Relaxed surfaces of CuIn23Sb8S48 (Pm)

Miller indices refer to the conventional cell with roughly a = 10.6 Å, b = 15.3 Å, c = 12.4 Å, beta = 114.8°. A slab's termination, or an adsorbate's site, needn't be the most stable one. Unless it was free, the lattice is the bulk crystal's, which may come from another functional.

A (101) slab (2 Cu, 46 In, 96 S and 16 Sb atoms), relaxed in r2SCAN with the first 52 atoms held:
160
Lattice="15.4461 0 0 0 19.6494 0 0 0 27.1058" pbc="T T F"
Sb 3.847 17.098 11.77
Sb 11.599 17.098 11.77
Sb 7.723 16.977 11.93
Sb 1.875 13.503 11.968
Sb 5.783 13.512 11.96
Sb 9.663 13.512 11.96
Sb 13.571 13.503 11.968
Sb 0 17.019 11.987
S 5.862 15.627 13.307
S 9.584 15.627 13.307
S 3.815 6.099 13.448
S 11.631 6.099 13.448
S 1.854 15.618 13.362
S 13.592 15.618 13.362
S 0 6.157 13.492
S 7.723 6.195 13.488
S 2.003 9.679 13.511
S 5.718 9.662 13.53
S 9.728 9.662 13.53
S 13.444 9.679 13.511
S 5.75 19.161 13.522
S 9.697 19.161 13.522
S 7.723 12.686 13.608
S 1.682 19.278 13.623
S 13.764 19.278 13.623
S 1.745 2.708 13.7
S 13.701 2.708 13.7
S 5.766 2.835 13.652
S 9.68 2.835 13.652
S 0 12.702 13.658
S 3.876 12.823 13.662
S 11.57 12.823 13.662
Cu 0 1.2 13.984
In 3.807 1.223 14.11
In 7.723 1.211 14.084
In 11.639 1.223 14.11
In 0 8.47 14.404
In 7.723 8.486 14.451
In 3.842 8.328 14.646
In 11.604 8.328 14.646
In 1.899 5.002 14.732
In 13.547 5.002 14.732
In 5.78 5.076 14.696
In 9.666 5.076 14.696
In 7.723 14.572 15.323
In 0 14.608 15.355
In 3.844 14.532 15.546
In 11.602 14.532 15.546
In 1.92 11.164 15.625
In 5.775 11.181 15.617
In 9.671 11.181 15.617
In 13.526 11.164 15.625
S 1.976 0.976 6.899
S 5.739 0.968 6.919
S 9.707 0.968 6.919
S 13.47 0.976 6.899
S 5.72 10.487 7.121
S 9.726 10.487 7.121
S 3.825 17.053 7.145
S 11.621 17.053 7.145
S 1.635 10.692 7.247
S 13.811 10.692 7.247
S 0 17.162 7.159
S 7.723 17.173 7.183
S 5.771 13.803 7.42
S 9.675 13.803 7.42
S 1.772 13.728 7.465
S 13.674 13.728 7.465
Cu 0 12.264 7.591
S 3.828 4.072 7.667
S 11.618 4.072 7.667
In 7.723 12.108 7.761
In 3.809 12.153 7.815
In 11.637 12.153 7.815
In 0 19.53 7.926
In 3.843 19.38 8.015
In 11.603 19.38 8.015
In 7.723 19.539 7.954
In 1.876 16.026 8.436
In 13.57 16.026 8.436
In 5.797 16.056 8.413
In 9.649 16.056 8.413
In 2.107 2.578 8.972
In 5.591 2.584 8.969
In 9.855 2.584 8.969
In 13.34 2.578 8.972
S 0 7.894 9.37
In 3.819 5.743 9.487
In 11.627 5.743 9.487
S 7.723 8.005 9.52
In 5.763 9.748 9.519
In 9.683 9.748 9.519
In 1.814 9.81 9.626
In 13.632 9.81 9.626
S 0 1.493 9.901
S 7.723 1.521 9.914
S 3.797 8.129 9.932
S 11.649 8.129 9.932
S 3.853 1.173 10.155
S 11.593 1.173 10.155
S 3.852 11.412 10.244
S 7.723 11.353 10.205
S 11.594 11.412 10.244
S 1.927 17.847 10.206
S 5.749 17.847 10.2
S 9.697 17.847 10.2
S 13.519 17.847 10.206
S 0 14.954 10.531
S 3.829 14.958 10.522
S 7.723 14.964 10.465
S 11.617 14.958 10.522
S 5.728 4.604 10.633
S 9.718 4.604 10.633
S 0 11.189 10.646
S 1.988 4.554 10.706
S 13.458 4.554 10.706
In 0 5.951 10.79
In 7.723 5.96 10.792
In 5.765 18.427 15.927
In 9.681 18.427 15.927
In 1.865 18.522 16.042
In 13.581 18.522 16.042
S 1.761 6.838 16.424
S 13.685 6.838 16.424
S 5.956 6.882 16.405
S 9.49 6.882 16.405
S 3.824 16.827 16.415
S 7.723 16.842 16.426
S 11.622 16.827 16.415
S 7.723 0.569 16.54
S 3.86 0.488 16.554
S 11.586 0.488 16.554
S 3.87 4.056 16.629
S 11.576 4.056 16.629
S 0 9.89 16.589
S 7.723 9.95 16.599
S 0 16.843 16.553
S 0 0.636 16.711
S 3.856 9.91 16.67
S 11.59 9.91 16.67
S 1.884 13.429 16.685
S 13.562 13.429 16.685
S 5.835 13.453 16.668
S 9.611 13.453 16.668
S 0 3.904 16.994
S 7.723 3.914 16.979
Sb 0 6.134 18.22
Sb 7.723 6.18 18.154
Sb 3.822 5.887 18.254
Sb 11.624 5.887 18.254
Sb 1.689 2.537 18.424
Sb 13.757 2.537 18.424
Sb 5.983 2.651 18.458
Sb 9.463 2.651 18.458
S 2.027 4.732 19.648
S 13.419 4.732 19.648
S 5.689 4.779 19.671
S 9.757 4.779 19.671
S 7.723 1.925 20.031
S 0 1.984 20.116

A (101) slab (2 Cu, 46 In, 96 S and 16 Sb atoms), relaxed in r2SCAN with the first 72 atoms held:
160
Lattice="15.4461 0 0 0 19.6494 0 0 0 28.3292" pbc="T T F"
In 1.899 5.002 11.405
In 13.547 5.002 11.405
In 5.78 5.076 11.369
In 9.666 5.076 11.369
In 0 14.608 12.028
In 7.723 14.572 11.996
In 3.844 14.532 12.219
In 11.602 14.532 12.219
In 1.92 11.164 12.298
In 5.775 11.181 12.29
In 9.671 11.181 12.29
In 13.526 11.164 12.298
In 5.785 18.435 12.623
In 9.661 18.435 12.623
In 1.839 18.528 12.75
In 13.607 18.528 12.75
S 3.822 16.848 13.041
S 11.625 16.848 13.041
S 1.971 6.914 13.115
S 5.71 6.93 13.11
S 9.736 6.93 13.11
S 13.475 6.914 13.115
S 7.723 16.808 13.081
S 3.864 0.514 13.222
S 7.723 0.5 13.191
S 11.582 0.514 13.222
S 0 16.794 13.206
S 0 0.561 13.323
S 0 9.869 13.251
S 7.723 9.922 13.278
S 1.882 13.431 13.333
S 13.564 13.431 13.333
S 5.839 13.457 13.317
S 9.608 13.457 13.317
S 0 4.04 13.448
S 3.836 4.028 13.437
S 11.61 4.028 13.437
S 7.723 4.056 13.371
S 3.854 9.976 13.363
S 11.592 9.976 13.363
Sb 3.847 6.162 14.721
Sb 11.599 6.162 14.721
Sb 1.875 2.567 14.92
Sb 5.783 2.575 14.911
Sb 9.663 2.575 14.911
Sb 13.571 2.567 14.92
Sb 7.723 6.041 14.881
Sb 0 6.083 14.938
S 1.854 4.681 16.314
S 5.862 4.69 16.258
S 9.584 4.69 16.258
S 13.592 4.681 16.314
S 3.815 14.812 16.399
S 11.631 14.812 16.399
S 0 14.87 16.443
S 7.723 14.908 16.439
S 5.75 8.224 16.473
S 9.697 8.224 16.473
S 2.003 18.392 16.462
S 5.718 18.375 16.481
S 9.728 18.375 16.481
S 13.444 18.392 16.462
S 7.723 1.75 16.559
S 0 1.765 16.609
S 3.876 1.887 16.614
S 11.57 1.887 16.614
S 1.682 8.341 16.574
S 13.764 8.341 16.574
S 5.766 11.547 16.603
S 9.68 11.547 16.603
S 1.745 11.421 16.651
S 13.701 11.421 16.651
S 0 14.89 6.974
Sb 1.742 13.953 8.464
Sb 13.704 13.953 8.464
Sb 5.715 13.606 8.987
Sb 9.731 13.606 8.987
Sb 0 17.459 9.114
S 0 12.742 9.836
S 0 6.115 10.133
S 3.807 6.106 10.117
S 11.639 6.106 10.117
S 7.723 12.486 10.122
S 1.785 15.801 10.087
S 13.661 15.801 10.087
S 5.865 2.904 10.232
S 9.581 2.904 10.232
S 7.723 6.221 10.154
S 1.965 9.676 10.207
S 5.709 9.655 10.217
S 9.737 9.655 10.217
S 13.481 9.676 10.207
S 5.859 15.569 10.246
S 9.587 15.569 10.246
S 1.572 19.166 10.241
S 5.682 19.197 10.181
S 9.764 19.197 10.181
S 13.874 19.166 10.241
S 1.821 2.629 10.418
S 13.625 2.629 10.418
S 3.827 12.744 10.361
S 11.619 12.744 10.361
Cu 0 1.144 10.705
In 7.723 1.117 10.745
In 4 1.376 10.875
In 11.446 1.376 10.875
In 0 8.421 11.126
In 7.723 8.49 11.145
In 3.837 8.331 11.34
In 11.609 8.331 11.34
Cu 0 9.903 16.965
In 7.723 9.93 17.114
In 3.833 9.944 17.167
In 11.613 9.944 17.167
In 0 17.172 17.329
In 7.723 17.197 17.315
In 3.796 17.038 17.532
In 11.65 17.038 17.532
In 2.001 13.698 17.705
In 13.445 13.698 17.705
In 5.791 13.722 17.77
In 9.655 13.722 17.77
In 7.723 3.595 18.329
In 0 3.664 18.34
In 3.852 3.571 18.525
In 11.594 3.571 18.525
In 1.921 0.199 18.593
In 5.771 0.202 18.574
In 9.675 0.202 18.574
In 13.525 0.199 18.593
In 5.791 7.523 18.905
In 9.655 7.523 18.905
In 1.84 7.63 19.035
In 13.606 7.63 19.035
S 7.723 5.831 19.344
S 3.825 5.88 19.286
S 11.621 5.88 19.286
S 0 5.852 19.484
S 7.723 9.17 19.517
S 3.902 12.696 19.474
S 11.544 12.696 19.474
S 7.723 12.766 19.477
S 1.967 15.559 19.487
S 13.479 15.559 19.487
S 0 18.53 19.511
S 7.723 18.578 19.509
S 1.882 2.452 19.632
S 5.83 2.45 19.628
S 9.616 2.45 19.628
S 13.564 2.452 19.632
S 3.863 9.173 19.559
S 11.583 9.173 19.559
S 0 9.294 19.574
S 3.853 18.607 19.6
S 11.593 18.607 19.6
S 5.796 15.747 19.679
S 9.651 15.747 19.679
Sb 3.75 14.641 20.827
Sb 11.696 14.641 20.827
Sb 7.723 14.66 20.878

A (100) slab (2 Cu, 46 In, 96 S and 16 Sb atoms), relaxed in r2SCAN with the first 85 atoms held:
160
Lattice="12.6104 0 0 0 15.4461 0 0 0 33.7745" pbc="T T F"
S 9.967 0 12.246
S 3.451 2.003 12.223
S 9.972 3.836 12.23
S 3.475 5.718 12.23
S 9.915 7.723 12.187
S 3.475 9.728 12.23
S 9.972 11.61 12.23
S 3.451 13.444 12.223
In 4.945 0 12.395
In 4.954 7.723 12.444
In 5.188 3.842 12.534
In 5.188 11.604 12.534
Sb 11.977 1.875 12.789
Sb 11.966 5.783 12.786
Sb 11.966 9.663 12.786
Sb 11.977 13.571 12.789
S 7.309 1.971 13.388
S 7.292 5.71 13.392
S 7.292 9.736 13.392
S 7.309 13.475 13.388
S 0.892 7.723 13.804
S 0.903 0 13.855
S 0.8 3.876 13.919
S 0.8 11.57 13.919
Sb 8.76 3.847 14.406
Sb 8.76 11.599 14.406
Sb 8.945 7.723 14.485
Sb 8.937 0 14.555
In 3.216 1.92 14.795
In 3.197 5.775 14.797
In 3.197 9.671 14.797
In 3.216 13.526 14.795
S 4.814 0 14.977
S 10.802 5.862 15.007
S 4.781 7.723 15.027
S 10.802 9.584 15.007
S 10.837 1.854 15.05
S 4.777 3.854 15.128
S 4.777 11.592 15.128
S 10.837 13.592 15.05
In 0.11 7.723 16.23
In 0.095 0 16.276
In 0.255 3.844 16.404
In 0.255 11.602 16.404
S 1.765 1.882 16.822
S 1.734 5.839 16.82
S 1.734 9.608 16.82
S 1.765 13.564 16.822
S 7.844 5.75 16.953
S 7.844 9.697 16.953
S 7.793 1.682 17.098
S 7.793 13.764 17.098
Cu 6.61 0 18.194
In 6.652 3.807 18.315
S 11.267 3.822 18.269
In 6.65 7.723 18.287
S 11.322 7.723 18.284
In 6.652 11.639 18.315
S 11.267 11.625 18.269
S 11.395 0 18.385
S 5.16 1.745 18.698
S 5.026 5.766 18.72
In 9.683 5.785 18.697
S 5.026 9.68 18.72
In 9.683 9.661 18.697
S 5.16 13.701 18.698
In 9.665 1.839 18.854
In 9.665 13.607 18.854
S 8.479 7.723 20.043
S 8.481 3.864 20.077
S 8.481 11.582 20.077
S 2.066 0 20.235
S 8.491 0 20.188
S 2.094 3.815 20.168
S 2.094 11.631 20.168
S 2.03 7.723 20.251
In 3.685 1.899 20.735
In 3.603 5.78 20.741
In 3.603 9.666 20.741
In 3.685 13.547 20.735
S 5.541 3.836 22.012
S 11.655 5.718 22.013
S 5.484 7.723 21.97
S 11.655 9.728 22.013
S 5.541 11.61 22.012
S 11.997 5.753 6.875
S 11.997 9.693 6.875
S 11.928 1.637 7.103
S 11.928 13.809 7.103
S 3 3.713 7.452
S 3 11.733 7.452
In 1.438 5.404 8.213
In 1.438 10.042 8.213
Cu 10.857 0 8.329
In 11.012 7.723 8.285
In 1.396 2.142 8.389
In 10.94 3.812 8.415
In 10.94 11.634 8.415
In 1.396 13.305 8.389
S 9.443 1.767 8.876
S 9.363 5.781 8.891
S 9.363 9.665 8.891
S 9.443 13.679 8.876
S 1.914 7.723 9.289
S 1.829 0 9.684
S 0.327 3.873 9.991
S 0.327 11.573 9.991
S 0.058 7.723 10.228
S 6.439 0 10.429
S 12.475 0 10.384
S 6.478 3.824 10.375
S 6.478 11.622 10.375
S 6.434 7.723 10.458
In 8.056 1.908 10.943
In 8.007 5.772 10.948
In 8.007 9.675 10.948
In 8.056 13.539 10.943
S 5.454 0 21.989
S 11.611 2.051 21.975
S 11.611 13.395 21.975
In 0.405 0 22.078
In 0.49 7.723 22.188
In 0.763 3.853 22.313
In 0.763 11.593 22.313
Sb 7.657 1.959 22.552
Sb 7.645 5.714 22.564
Sb 7.645 9.732 22.564
Sb 7.657 13.488 22.552
S 2.843 2.017 23.2
S 2.843 5.683 23.194
S 2.843 9.763 23.194
S 2.843 13.429 23.2
S 9.259 0 23.346
S 9.253 7.723 23.271
S 8.929 3.852 23.765
S 8.929 11.594 23.765
Sb 4.25 3.839 24.1
Sb 4.25 11.607 24.1
Sb 4.669 0 24.3
Sb 4.693 7.723 24.266
In 11.416 1.933 24.574
In 11.449 5.783 24.599
In 11.449 9.664 24.599
In 11.416 13.513 24.574
S 0.409 0 24.654
S 0.439 7.723 24.746
S 6.502 1.734 24.873
S 0.365 3.846 24.91
S 6.507 5.984 24.866
S 6.507 9.462 24.866
S 0.365 11.6 24.91
S 6.502 13.712 24.873
In 8.514 7.723 25.633
In 8.499 0 25.693
S 9.93 5.885 26.546
S 9.93 9.561 26.546
S 9.94 1.843 26.565
S 9.94 13.603 26.565
In 8.082 3.855 26.658
In 8.082 11.591 26.658

A (100) slab (2 Cu, 46 In, 96 S and 16 Sb atoms), relaxed in r2SCAN with the first 85 atoms held:
160
Lattice="12.6104 0 0 0 15.4461 0 0 0 33.7745" pbc="T T F"
S 9.967 0 12.246
S 3.451 2.003 12.223
S 9.972 3.836 12.23
S 3.475 5.718 12.23
S 9.915 7.723 12.187
S 3.475 9.728 12.23
S 9.972 11.61 12.23
S 3.451 13.444 12.223
In 4.945 0 12.395
In 4.954 7.723 12.444
In 5.188 3.842 12.534
In 5.188 11.604 12.534
Sb 11.977 1.875 12.789
Sb 11.966 5.783 12.786
Sb 11.966 9.663 12.786
Sb 11.977 13.571 12.789
S 7.309 1.971 13.388
S 7.292 5.71 13.392
S 7.292 9.736 13.392
S 7.309 13.475 13.388
S 0.892 7.723 13.804
S 0.903 0 13.855
S 0.8 3.876 13.919
S 0.8 11.57 13.919
Sb 8.76 3.847 14.406
Sb 8.76 11.599 14.406
Sb 8.945 7.723 14.485
Sb 8.937 0 14.555
In 3.216 1.92 14.795
In 3.197 5.775 14.797
In 3.197 9.671 14.797
In 3.216 13.526 14.795
S 4.814 0 14.977
S 10.802 5.862 15.007
S 4.781 7.723 15.027
S 10.802 9.584 15.007
S 10.837 1.854 15.05
S 4.777 3.854 15.128
S 4.777 11.592 15.128
S 10.837 13.592 15.05
In 0.11 7.723 16.23
In 0.095 0 16.276
In 0.255 3.844 16.404
In 0.255 11.602 16.404
S 1.765 1.882 16.822
S 1.734 5.839 16.82
S 1.734 9.608 16.82
S 1.765 13.564 16.822
S 7.844 5.75 16.953
S 7.844 9.697 16.953
S 7.793 1.682 17.098
S 7.793 13.764 17.098
Cu 6.61 0 18.194
In 6.652 3.807 18.315
S 11.267 3.822 18.269
In 6.65 7.723 18.287
S 11.322 7.723 18.284
In 6.652 11.639 18.315
S 11.267 11.625 18.269
S 11.395 0 18.385
S 5.16 1.745 18.698
S 5.026 5.766 18.72
In 9.683 5.785 18.697
S 5.026 9.68 18.72
In 9.683 9.661 18.697
S 5.16 13.701 18.698
In 9.665 1.839 18.854
In 9.665 13.607 18.854
S 8.479 7.723 20.043
S 8.481 3.864 20.077
S 8.481 11.582 20.077
S 2.066 0 20.235
S 8.491 0 20.188
S 2.094 3.815 20.168
S 2.094 11.631 20.168
S 2.03 7.723 20.251
In 3.685 1.899 20.735
In 3.603 5.78 20.741
In 3.603 9.666 20.741
In 3.685 13.547 20.735
S 5.541 3.836 22.012
S 11.655 5.718 22.013
S 5.484 7.723 21.97
S 11.655 9.728 22.013
S 5.541 11.61 22.012
S 12.009 5.754 6.884
S 12.009 9.692 6.884
S 11.939 1.644 7.108
S 11.939 13.802 7.108
S 3.016 3.717 7.476
S 3.016 11.729 7.476
In 1.447 5.405 8.226
In 1.447 10.041 8.226
Cu 10.867 0 8.335
In 11.018 7.723 8.288
In 1.403 2.144 8.394
In 10.948 3.809 8.418
In 10.948 11.637 8.418
In 1.403 13.302 8.394
S 9.448 1.769 8.883
S 9.369 5.781 8.893
S 9.369 9.665 8.893
S 9.448 13.677 8.883
S 1.919 7.723 9.307
S 1.835 0 9.688
S 0.331 3.873 10
S 0.331 11.573 10
S 0.059 7.723 10.239
S 6.437 0 10.43
S 12.48 0 10.388
S 6.474 3.826 10.375
S 6.474 11.62 10.375
S 6.433 7.723 10.458
In 8.053 1.909 10.938
In 8.007 5.771 10.944
In 8.007 9.675 10.944
In 8.053 13.537 10.938
S 5.479 0 22.002
S 11.603 2.055 21.965
S 11.603 13.392 21.965
In 0.39 0 22.054
In 0.491 7.723 22.182
In 0.76 3.851 22.302
In 0.76 11.595 22.302
Sb 7.651 1.946 22.529
Sb 7.64 5.719 22.546
Sb 7.64 9.727 22.546
Sb 7.651 13.5 22.529
S 2.853 2.012 23.202
S 2.849 5.687 23.198
S 2.849 9.759 23.198
S 2.853 13.434 23.202
S 9.256 0 23.34
S 9.251 7.723 23.264
S 8.947 3.856 23.74
S 8.947 11.59 23.74
Sb 4.25 3.839 24.101
Sb 4.25 11.607 24.101
Sb 4.675 0 24.307
Sb 4.688 7.723 24.266
S 0.413 0 24.633
In 11.421 1.932 24.558
In 11.456 5.783 24.592
In 11.456 9.663 24.592
In 11.421 13.515 24.558
S 0.444 7.723 24.744
S 6.51 1.738 24.882
S 0.368 3.844 24.902
S 6.512 5.983 24.868
S 6.512 9.463 24.868
S 0.368 11.602 24.902
S 6.51 13.708 24.882
In 8.505 7.723 25.621
In 8.49 0 25.684
In 8.136 3.857 26.52
S 9.939 5.895 26.544
S 9.939 9.551 26.544
In 8.136 11.589 26.52
S 9.951 1.835 26.556
S 9.951 13.611 26.556
